Relaxed structures: Pm-3m TlBr(110) on P63mc ZnO(11-20)

4 cells of TlBr(110) on 3 of ZnO(11-20), with [1-10] along [1-100]; the film is strained by +0.2% and −1.3% in the plane and +0.5% along its normal. The learned potential PET-MAD placed the film on the substrate, for up to three pairs of terminations. DFT then relaxed up to 6 Å on each side of the interface, with the rest of the substrate held and the rest of the film rigid, and the same atoms of each slab alone.

The interface (28 Br, 84 O, 28 Tl and 84 Zn atoms), relaxed in r2SCAN+rVV10:
224
Lattice="0 5.5981 0 -15.6056 0 0 0 0 53.76" pbc="T T F"
O -12.363 0.98 6.674
O -7.161 0.98 6.674
O -1.959 0.98 6.674
O -14.964 4.628 6.676
O -9.762 4.628 6.676
O -4.56 4.628 6.676
Zn -10.541 0.711 6.92
Zn -5.339 0.711 6.92
Zn -0.137 0.711 6.92
Zn -13.14 4.895 6.922
Zn -7.938 4.895 6.922
Zn -2.737 4.895 6.922
Zn -13.005 1.911 8.245
Zn -7.803 1.911 8.245
Zn -2.601 1.911 8.245
Zn -10.404 3.692 8.243
Zn -5.202 3.692 8.243
Zn 0 3.692 8.243
O -14.975 1.843 8.296
O -9.773 1.843 8.296
O -4.571 1.843 8.296
O -12.373 3.761 8.294
O -7.171 3.761 8.294
O -1.97 3.761 8.294
O -12.387 0.95 9.892
Zn -10.413 0.916 9.926
O -7.186 0.95 9.892
Zn -5.211 0.916 9.926
O -1.984 0.95 9.892
Zn -0.009 0.916 9.926
O -14.988 4.651 9.893
Zn -13.013 4.683 9.927
O -9.786 4.651 9.893
Zn -7.811 4.683 9.927
O -4.584 4.651 9.893
Zn -2.61 4.683 9.927
O -14.978 1.866 11.515
Zn -13.003 1.866 11.515
O -9.776 1.866 11.515
Zn -7.801 1.866 11.515
O -4.574 1.866 11.515
Zn -2.599 1.866 11.515
Zn -15.604 3.732 11.515
O -12.377 3.732 11.515
Zn -10.402 3.732 11.515
O -7.175 3.732 11.515
Zn -5.2 3.732 11.515
O -1.974 3.732 11.515
Zn -15.604 0.933 13.131
O -12.377 0.933 13.131
Zn -10.402 0.933 13.131
O -7.175 0.933 13.131
Zn -5.2 0.933 13.131
O -1.974 0.933 13.131
O -14.978 4.665 13.131
Zn -13.003 4.665 13.131
O -9.776 4.665 13.131
Zn -7.801 4.665 13.131
O -4.574 4.665 13.131
Zn -2.599 4.665 13.131
O -14.978 1.866 14.747
Zn -13.003 1.866 14.747
O -9.776 1.866 14.747
Zn -7.801 1.866 14.747
O -4.574 1.866 14.747
Zn -2.599 1.866 14.747
Zn -15.604 3.732 14.747
O -12.377 3.732 14.747
Zn -10.402 3.732 14.747
O -7.175 3.732 14.747
Zn -5.2 3.732 14.747
O -1.974 3.732 14.747
Zn -15.604 0.933 16.363
O -12.377 0.933 16.363
Zn -10.402 0.933 16.363
O -7.175 0.933 16.363
Zn -5.2 0.933 16.363
O -1.974 0.933 16.363
O -14.978 4.665 16.363
Zn -13.003 4.665 16.363
O -9.776 4.665 16.363
Zn -7.801 4.665 16.363
O -4.574 4.665 16.363
Zn -2.599 4.665 16.363
O -14.978 1.866 17.979
Zn -13.003 1.866 17.979
O -9.776 1.866 17.979
Zn -7.801 1.866 17.979
O -4.574 1.866 17.979
Zn -2.599 1.866 17.979
Zn -15.604 3.732 17.979
O -12.377 3.732 17.979
Zn -10.402 3.732 17.979
O -7.175 3.732 17.979
Zn -5.2 3.732 17.979
O -1.974 3.732 17.979
Zn -15.604 0.933 19.595
O -12.377 0.933 19.595
Zn -10.402 0.933 19.595
O -7.175 0.933 19.595
Zn -5.2 0.933 19.595
O -1.974 0.933 19.595
O -14.978 4.665 19.595
Zn -13.003 4.665 19.595
O -9.776 4.665 19.595
Zn -7.801 4.665 19.595
O -4.574 4.665 19.595
Zn -2.599 4.665 19.595
O -14.978 1.866 21.211
Zn -13.003 1.866 21.211
O -9.776 1.866 21.211
Zn -7.801 1.866 21.211
O -4.574 1.866 21.211
Zn -2.599 1.866 21.211
Zn -15.604 3.732 21.211
O -12.377 3.732 21.211
Zn -10.402 3.732 21.211
O -7.175 3.732 21.211
Zn -5.2 3.732 21.211
O -1.974 3.732 21.211
O -12.375 0.937 22.827
Zn -10.402 0.939 22.815
O -7.178 0.941 22.844
Zn -5.204 0.931 22.821
O -1.992 0.931 22.833
Zn -0.019 0.929 22.811
O -14.969 4.675 22.803
Zn -12.995 4.669 22.834
O -9.759 4.685 22.793
Zn -7.785 4.664 22.843
O -4.574 4.667 22.81
Zn -2.6 4.66 22.833
O -4.597 1.844 24.44
O -14.983 1.873 24.392
Zn -13.019 1.884 24.432
O -9.751 1.899 24.385
Zn -10.387 3.746 24.377
Zn -5.205 3.708 24.387
O -1.994 3.718 24.449
Zn -0.024 3.72 24.372
Zn -2.621 1.846 24.474
Zn -7.78 1.862 24.485
O -12.365 3.747 24.463
O -7.178 3.745 24.479
Zn -15.587 0.931 26.043
O -12.371 0.937 26.036
Zn -10.406 0.976 26.004
O -4.582 4.647 26.015
O -15 4.673 25.988
O -9.743 4.741 25.977
Zn -5.206 0.894 26.096
O -1.948 0.903 26.065
Zn -13.049 4.694 26.078
Zn -7.778 4.67 26.146
Zn -2.614 4.655 26.095
O -7.191 0.952 26.153
Zn -5.301 3.449 27.336
Zn -0.167 3.53 27.335
Zn -10.627 3.699 27.294
O -14.847 1.932 27.496
O -9.867 2.018 27.512
O -4.437 1.837 27.576
Zn -12.958 1.929 27.612
Zn -2.548 1.814 27.708
Zn -7.978 1.936 27.68
O -7.134 3.69 27.713
O -1.993 3.709 27.68
O -12.451 3.827 27.733
Br -1.218 1.067 29.766
Tl -14.164 4.152 29.798
Br -12.444 1.161 29.972
Br -8.435 1.033 30.091
Tl -2.865 4.032 30.098
Tl -10.354 3.758 30.265
Tl -6.577 3.972 30.299
Br -4.824 1.075 30.551
Br -12.542 3.949 32.729
Br -0.76 3.957 32.816
Tl -14.632 1.193 32.89
Tl -2.803 1.166 32.908
Tl -6.652 1.141 33.035
Br -8.711 3.918 32.974
Tl -10.591 1.092 33.068
Br -4.737 3.916 33.187
Br -12.548 1.133 35.769
Br -8.647 1.133 35.769
Br -4.745 1.133 35.769
Br -0.844 1.133 35.769
Tl -14.499 3.932 35.769
Tl -10.598 3.932 35.769
Tl -6.696 3.932 35.769
Tl -2.795 3.932 35.769
Tl -14.499 1.133 38.576
Tl -10.598 1.133 38.576
Tl -6.696 1.133 38.576
Tl -2.795 1.133 38.576
Br -12.548 3.932 38.576
Br -8.647 3.932 38.576
Br -4.745 3.932 38.576
Br -0.844 3.932 38.576
Br -12.548 1.133 41.384
Br -8.647 1.133 41.384
Br -4.745 1.133 41.384
Br -0.844 1.133 41.384
Tl -14.499 3.932 41.384
Tl -10.598 3.932 41.384
Tl -6.696 3.932 41.384
Tl -2.795 3.932 41.384
Tl -14.504 1.137 44.265
Tl -10.603 1.137 44.265
Tl -6.702 1.137 44.265
Tl -2.8 1.137 44.265
Br -12.558 3.937 44.273
Br -8.656 3.937 44.273
Br -4.755 3.937 44.273
Br -0.854 3.937 44.273
Br -12.564 1.141 47.007
Br -8.662 1.141 47.007
Br -4.761 1.141 47.007
Br -0.859 1.141 47.007
Tl -14.513 3.926 47.004
Tl -10.612 3.926 47.004
Tl -6.71 3.926 47.004
Tl -2.809 3.926 47.004

The strained slab of Pm-3m TlBr(110) alone (28 Br and 28 Tl atoms), relaxed in r2SCAN+rVV10:
56
Lattice="0 5.5981 0 -15.6056 0 0 0 0 30.24" pbc="T T F"
Br -12.562 1.166 6.734
Br -8.666 1.167 6.735
Br -4.759 1.165 6.734
Br -0.863 1.165 6.735
Tl -14.516 3.898 6.775
Tl -10.615 3.923 6.778
Tl -6.713 3.894 6.777
Tl -2.813 3.937 6.78
Tl -14.511 1.131 9.442
Tl -10.61 1.139 9.444
Tl -6.708 1.13 9.44
Tl -2.806 1.145 9.443
Br -12.56 3.944 9.435
Br -8.661 3.945 9.434
Br -4.759 3.945 9.434
Br -0.857 3.946 9.435
Br -12.553 1.141 12.312
Br -8.652 1.141 12.312
Br -4.751 1.141 12.312
Br -0.849 1.141 12.312
Tl -14.504 3.94 12.312
Tl -10.603 3.94 12.312
Tl -6.701 3.94 12.312
Tl -2.8 3.94 12.312
Tl -14.504 1.141 15.12
Tl -10.603 1.141 15.12
Tl -6.701 1.141 15.12
Tl -2.8 1.141 15.12
Br -12.553 3.94 15.12
Br -8.652 3.94 15.12
Br -4.751 3.94 15.12
Br -0.849 3.94 15.12
Br -12.553 1.141 17.927
Br -8.652 1.141 17.927
Br -4.751 1.141 17.927
Br -0.849 1.141 17.927
Tl -14.504 3.94 17.927
Tl -10.603 3.94 17.927
Tl -6.701 3.94 17.927
Tl -2.8 3.94 17.927
Tl -14.51 1.144 20.808
Tl -10.608 1.144 20.808
Tl -6.707 1.144 20.808
Tl -2.805 1.144 20.808
Br -12.563 3.944 20.817
Br -8.662 3.944 20.817
Br -4.76 3.944 20.817
Br -0.859 3.944 20.817
Tl -14.518 3.934 23.547
Tl -10.617 3.934 23.547
Tl -6.715 3.934 23.547
Tl -2.814 3.934 23.547
Br -12.569 1.148 23.551
Br -8.668 1.148 23.551
Br -4.766 1.148 23.551
Br -0.865 1.148 23.551
